Relaxed surfaces of Ca5Al6V4O24 (I4122)

Miller indices refer to the conventional cell with roughly a = 12.1 Å, c = 12.2 Å. A slab's termination, or an adsorbate's site, needn't be the most stable one. Unless it was free, the lattice is the bulk crystal's, which may come from another functional.

A (001) slab (24 Al, 20 Ca, 96 O and 16 V atoms), relaxed in r2SCAN with the first 67 atoms held:
156
Lattice="12.0849 0 0 0 12.0849 0 0 0 27.1806" pbc="T T F"
O 1.81 2.627 11.492
O 7.874 3.417 11.494
O 4.211 8.668 11.494
O 10.275 9.458 11.492
O 11.499 1.356 11.582
O 0.586 10.729 11.582
O 5.518 4.752 11.717
O 6.566 7.333 11.717
Ca 9.064 1.448 12.088
V 3.021 1.532 12.088
Al 0.001 2.987 12.095
Al 6.041 2.987 12.081
V 9.064 4.503 12.088
Ca 3.021 4.569 12.088
Ca 9.064 7.516 12.088
V 3.021 7.582 12.088
Al 6.044 9.098 12.081
Al 12.084 9.098 12.095
Ca 3.021 10.636 12.088
V 9.064 10.553 12.088
O 0.524 4.752 12.459
O 11.561 7.333 12.459
O 6.629 1.356 12.594
O 5.456 10.729 12.594
O 4.232 2.627 12.684
O 10.254 3.417 12.682
O 1.831 8.668 12.682
O 7.853 9.458 12.684
O 2.524 0.495 13.317
O 8.453 5.561 13.28
O 3.632 6.524 13.28
O 9.561 11.59 13.317
Al 6.042 0 13.567
Ca 6.042 6.042 13.614
Al 0 6.042 13.661
O 0.495 2.524 13.91
O 6.524 3.632 13.948
O 5.561 8.453 13.948
O 11.59 9.561 13.91
O 8.668 1.831 14.546
O 2.627 4.232 14.544
O 9.458 7.853 14.544
O 3.417 10.254 14.546
O 10.729 5.456 14.634
O 1.356 6.629 14.634
O 4.752 0.524 14.769
O 7.333 11.561 14.769
Al 2.987 0.001 15.133
V 1.532 3.021 15.14
Ca 4.569 3.021 15.14
V 7.582 3.021 15.14
Ca 10.636 3.021 15.14
Al 2.987 6.041 15.147
Al 9.098 6.044 15.147
Ca 1.448 9.064 15.14
V 4.503 9.064 15.14
Ca 7.516 9.064 15.14
V 10.553 9.064 15.14
Al 9.098 12.084 15.133
O 4.752 5.518 15.51
O 7.333 6.566 15.51
O 10.729 0.586 15.646
O 1.356 11.499 15.646
O 2.627 1.81 15.736
O 8.668 4.211 15.734
O 3.417 7.874 15.734
O 9.458 10.275 15.736
Ca 0 0 7.652
O 11.6 2.317 7.736
O 0.485 9.768 7.736
O 5.551 3.323 7.785
O 6.533 8.762 7.785
O 3.304 1.69 8.368
O 9.496 4.27 8.389
O 2.589 7.815 8.389
O 8.781 10.395 8.368
O 7.425 0.571 8.796
O 1.578 5.264 8.787
O 10.507 6.821 8.787
O 4.66 11.514 8.796
V 10.578 3.023 8.893
V 1.507 9.062 8.893
V 4.541 2.787 8.952
Ca 1.52 3.095 8.994
Ca 7.511 3.114 8.988
Ca 4.574 8.971 8.988
Ca 10.565 8.99 8.994
V 7.543 9.298 8.952
Al 3.037 0.039 9.215
Al 9.05 5.98 9.19
Al 3.035 6.105 9.19
Al 9.048 12.046 9.215
O 1.269 0.441 9.362
O 10.816 11.644 9.362
O 9.481 1.823 9.481
O 7.376 5.465 9.481
O 4.709 6.62 9.481
O 2.604 10.262 9.481
Al 6.042 0 9.639
O 3.675 4.078 9.649
O 8.41 8.006 9.649
O 11.599 3.592 10.137
O 0.486 8.493 10.137
O 5.631 2.04 10.162
O 6.454 10.045 10.162
Ca 0 6.042 10.358
Al 6.042 6.042 10.509
Al 0 0 10.653
O 3.541 0.435 10.898
O 9.667 5.569 10.902
O 2.418 6.516 10.902
O 8.544 11.65 10.898
O 6.513 2.411 16.283
O 0.458 3.62 16.28
O 11.627 8.465 16.28
O 5.572 9.674 16.283
Al 0 0 16.67
Al 6.042 6.042 16.733
Ca 6.042 0 17.01
O 8.475 0.454 16.996
O 2.123 5.67 16.992
O 9.962 6.415 16.992
O 3.61 11.631 16.996
O 4.123 3.66 17.49
O 7.962 8.425 17.49
Al 0 6.042 17.629
O 0.577 1.332 17.695
O 10.282 2.592 17.722
O 6.617 4.706 17.703
O 5.468 7.379 17.703
O 1.803 9.493 17.722
O 11.508 10.753 17.695
Al 0.038 2.976 18.018
Al 6.068 3.048 18.042
Al 6.017 9.037 18.042
Al 12.047 9.109 18.018
V 2.854 4.555 18.204
V 9.231 7.53 18.204
Ca 2.969 1.468 18.33
V 9.008 1.509 18.264
Ca 8.996 4.545 18.304
Ca 3.089 7.54 18.304
V 3.077 10.576 18.264
Ca 9.116 10.617 18.33
O 5.222 1.59 18.415
O 11.509 4.642 18.399
O 0.576 7.443 18.399
O 6.862 10.495 18.415
O 7.762 2.625 18.746
O 4.323 9.46 18.746
O 1.713 3.397 18.79
O 10.372 8.688 18.79
O 3.404 5.542 19.382
O 8.681 6.543 19.382
O 9.476 0.532 19.474
O 2.608 11.553 19.474

A (001) slab (24 Al, 20 Ca, 96 O and 16 V atoms), relaxed in r2SCAN with the first 79 atoms held:
156
Lattice="12.0849 0 0 0 12.0849 0 0 0 29.5386" pbc="T T F"
Ca 0 6.042 11.717
Al 0 0 11.765
O 3.519 0.495 12.014
O 8.566 11.59 12.014
O 9.675 5.561 12.051
O 2.41 6.524 12.051
O 1.81 2.627 12.647
O 7.874 3.417 12.649
O 4.211 8.668 12.649
O 10.275 9.458 12.647
O 11.499 1.356 12.737
O 0.586 10.729 12.737
O 5.518 4.752 12.873
O 6.566 7.333 12.873
Ca 9.064 1.448 13.243
V 3.021 1.532 13.243
Al 6.041 2.987 13.236
V 9.064 4.503 13.243
Ca 3.021 4.569 13.243
Ca 9.064 7.516 13.243
V 3.021 7.582 13.243
Al 6.044 9.098 13.236
Ca 3.021 10.636 13.243
V 9.064 10.553 13.243
Al 0.001 2.987 13.251
Al 12.084 9.098 13.251
O 0.524 4.752 13.614
O 11.561 7.333 13.614
O 6.629 1.356 13.749
O 5.456 10.729 13.749
O 4.232 2.627 13.84
O 10.254 3.417 13.837
O 1.831 8.668 13.837
O 7.853 9.458 13.84
O 8.453 5.561 14.436
O 3.632 6.524 14.436
O 2.524 0.495 14.473
O 9.561 11.59 14.473
Al 6.042 0 14.722
Al 0 6.042 14.817
Ca 6.042 6.042 14.769
O 0.495 2.524 15.066
O 6.524 3.632 15.103
O 5.561 8.453 15.103
O 11.59 9.561 15.066
O 8.668 1.831 15.701
O 2.627 4.232 15.699
O 9.458 7.853 15.699
O 3.417 10.254 15.701
O 10.729 5.456 15.789
O 1.356 6.629 15.789
O 4.752 0.524 15.925
O 7.333 11.561 15.925
Al 2.987 0.001 16.288
V 1.532 3.021 16.295
Ca 4.569 3.021 16.295
V 7.582 3.021 16.295
Ca 10.636 3.021 16.295
Al 2.987 6.041 16.303
Al 9.098 6.044 16.303
Ca 1.448 9.064 16.295
V 4.503 9.064 16.295
Ca 7.516 9.064 16.295
V 10.553 9.064 16.295
Al 9.098 12.084 16.288
O 4.752 5.518 16.666
O 7.333 6.566 16.666
O 10.729 0.586 16.801
O 1.356 11.499 16.801
O 2.627 1.81 16.892
O 8.668 4.211 16.889
O 3.417 7.874 16.889
O 9.458 10.275 16.892
O 6.524 2.41 17.488
O 0.495 3.519 17.525
O 11.59 8.566 17.525
O 5.561 9.675 17.488
Al 0 0 17.774
Ca 6.042 0 17.821
O 6.03 11.006 7.779
O 5.717 2.181 8.627
Ca 0.036 0.117 8.761
Al 6.086 0.276 8.794
O 6.832 8.315 8.789
O 11.588 2.4 8.936
O 0.541 9.846 8.911
Ca 4.936 9.705 9.096
O 2.574 7.847 9.342
O 7.664 0.682 9.532
O 3.072 1.711 9.545
O 9.594 4.514 9.547
O 8.756 10.192 9.607
O 3.865 4.16 9.697
V 4.536 2.642 9.811
O 4.717 11.875 9.819
Ca 1.517 3.232 10.036
O 1.488 5.381 10.049
V 7.714 8.833 10.034
V 1.626 9.097 10
Ca 7.437 2.958 10.138
V 10.582 3.135 10.094
Al 2.993 6.249 10.249
Ca 10.737 9.35 10.258
Al 8.94 11.884 10.283
Al 3.068 0.072 10.353
O 10.754 11.678 10.438
O 1.238 0.35 10.511
Al 8.798 5.824 10.457
O 9.055 7.586 10.454
O 2.773 10.284 10.498
O 9.503 2.018 10.742
O 7.189 5.355 10.65
O 4.634 6.553 10.665
O 0.528 8.454 11.205
O 6.654 9.366 11.224
O 5.447 2.586 11.289
O 11.636 3.647 11.329
Al 5.919 6.044 11.7
Al 6.049 6.024 17.848
O 3.628 11.56 18.144
O 8.428 0.488 18.173
O 2.669 5.483 18.219
O 9.543 6.517 18.208
O 10.175 2.642 18.844
O 6.652 4.702 18.788
O 5.428 7.313 18.836
O 1.864 9.444 18.801
O 0.504 1.269 18.894
O 11.6 10.794 18.876
O 7.302 9.921 19.144
O 4.967 1.776 19.162
Al 0.02 2.911 19.205
Al 5.935 8.915 19.218
Al 12.046 9.127 19.225
Ca 2.834 1.306 19.43
V 8.896 1.591 19.435
Al 5.952 3.192 19.373
Ca 8.972 4.599 19.448
Ca 2.962 7.492 19.441
V 3.112 10.499 19.403
Ca 9.32 10.746 19.454
V 2.786 4.617 19.739
O 1.84 3.221 19.789
V 9.54 7.336 19.798
O 0.594 7.567 19.81
O 11.644 4.426 19.902
O 10.347 8.866 19.931
O 7.622 2.646 20.019
O 4.384 9.436 19.983
O 4.386 4.209 20.091
O 8.011 7.312 20.33
Al 0.095 5.995 20.373
O 9.437 0.641 20.637
O 2.571 11.442 20.609
O 1.965 5.694 20.822
O 10.44 6.325 20.876

A (101) slab (24 Al, 20 Ca, 96 O and 16 V atoms), relaxed in r2SCAN with the first 103 atoms held:
156
Lattice="10.5015 0 0 3.5479 9.884 0 0 0 34.5066" pbc="T T F"
V 10.396 3.62 11.74
Al 10.458 7.357 11.727
Ca 3.406 2.396 11.76
Ca 6.957 8.589 11.787
O 1.863 0.67 12.178
O 4.875 0.483 12.337
O 7.353 4.584 12.429
O 3.022 6.302 12.392
Ca 8.674 0.486 12.834
V 6.917 2.984 12.834
Ca 5.183 5.448 12.834
V 3.436 7.932 12.834
O 5.263 3.115 13.238
O 9.96 4.06 13.33
O 5.109 7.771 13.275
O 10.803 6.959 13.49
Al 1.604 1.129 13.94
Ca 12.129 4.839 13.881
Ca 8.656 6.09 13.907
V 8.691 9.808 13.927
O 2.744 2.571 14.011
O 7.74 8.393 14.014
O 7.881 2.335 14.097
O 12.912 8.479 14.052
O 10.423 1.602 14.208
O 10.345 9.517 14.281
O 3.789 4.879 14.841
O 6.51 6.157 14.869
Al 4.272 3.007 15.01
Al 9.524 2.964 14.987
Al 6.006 7.962 14.985
Al 11.307 7.953 15
O 5.704 9.744 15.041
O 4.738 1.094 15.117
O 8.598 4.471 15.614
O 12.204 6.372 15.681
O 5.847 3.397 15.808
O 11.123 3.649 15.848
O 9.572 7.323 15.855
O 4.401 7.398 15.911
V 3.376 6.069 16.039
Ca 6.9 1.161 16.098
Al 6.855 4.823 16.088
O 11.609 8.884 16.521
O 9.02 2.043 16.615
O 3.199 2.856 16.616
O 6.967 8.111 16.7
Ca 3.317 0.562 17.128
V 1.602 3 17.128
Ca 10.356 5.484 17.128
V 8.622 7.948 17.128
O 1.198 1.448 17.639
O 3.544 5.579 17.641
O 9.027 9.561 17.556
O 6.732 5.453 17.735
V 8.615 2.367 18.216
Ca 5.091 7.275 18.157
Al 12.161 8.555 18.168
O 7.018 1.852 18.345
O 11.823 4.142 18.408
O 8.89 6.842 18.401
O 3.342 9.022 18.447
O 8.895 4.045 18.575
O 11.902 6.796 18.642
O 5.884 9.289 19.139
Al 0.693 0.489 19.245
O 4.37 1.417 19.214
Al 5.945 0.531 19.271
Al 2.507 5.415 19.269
Al 7.711 5.423 19.256
O 9.596 1.576 19.414
O 11.021 9.331 19.387
O 3.485 4.109 20.048
O 6.563 6.856 19.974
O 1.619 1.78 20.245
O 6.673 4.089 20.204
O 3.654 6.749 20.158
O 8.502 8.928 20.241
Al 3.362 2.365 20.315
Ca 10.359 7.288 20.349
V 6.848 8.512 20.328
Ca 10.363 3.597 20.375
O 8.816 5.562 20.766
O 11.829 5.375 20.925
O 6.428 1.31 20.981
O 3.805 9.476 21.018
Ca 8.589 0.456 21.422
V 6.841 2.94 21.422
Ca 5.127 5.378 21.422
V 3.369 7.876 21.422
O 12.217 8.007 21.827
O 8.515 2.779 21.863
O 6.412 8.952 21.919
O 3.707 1.967 22.078
Ca 1.561 1.098 22.496
V 12.096 4.816 22.516
Al 8.558 6.021 22.529
Ca 8.582 9.731 22.469
O 11.146 3.401 22.603
O 5.817 3.487 22.641
O 9.698 7.463 22.6
O 4.333 7.227 22.686
O 6.875 6.494 22.796
Ca 3.983 5.714 7.342
O 5.4 7.394 7.884
O 4.531 3.939 8.021
O 3.351 6.727 9.38
V 4.776 7.765 9.363
O 4.729 9.55 9.542
Al 5.178 3.722 9.59
O 6.688 4.579 9.895
O 5.118 1.948 10.139
O 9.477 4.434 10.603
O 5.75 7.182 10.616
Al 2.571 5.656 10.728
O 11.518 6.441 10.727
O 3.951 4.442 10.784
Al 7.93 5.299 10.81
Al 0.628 0.483 10.973
Al 6.081 0.754 10.965
O 10.393 9.092 11.231
O 10.166 1.928 11.254
O 8.616 6.818 11.527
O 7.317 1.857 11.602
O 1.546 4.003 11.594
O 13.616 9.068 11.576
O 3.264 4.463 22.937
O 9.954 1.148 23.418
Al 6.014 7.909 23.41
Al 4.053 2.878 23.511
O 10.624 9.871 23.483
Al 9.459 2.964 23.636
O 9.067 4.734 23.587
O 11.575 5.971 23.606
Al 11.073 7.957 23.721
O 5.015 9.229 24.111
O 5.145 1.736 24.443
O 12.659 8.382 24.351
O 7.433 8.563 24.39
Al 13.831 9.614 24.528
O 2.632 2.402 24.609
O 7.95 2.443 24.616
V 6.787 1.211 24.743
O 10.346 3.151 25.341
O 10.091 7.804 25.272
Ca 10.128 5.501 25.465
V 8.392 7.969 25.775
V 1.571 3.142 25.853
Ca 2.468 0.207 26.069
O 10.541 0.222 26.173
O 1.788 4.72 26.226
O 8.074 6.4 26.184
O 7.077 0.683 26.27
Ca 9.13 1.692 26.667
O 7.877 9.018 26.967
O 1.718 2.173 27.19
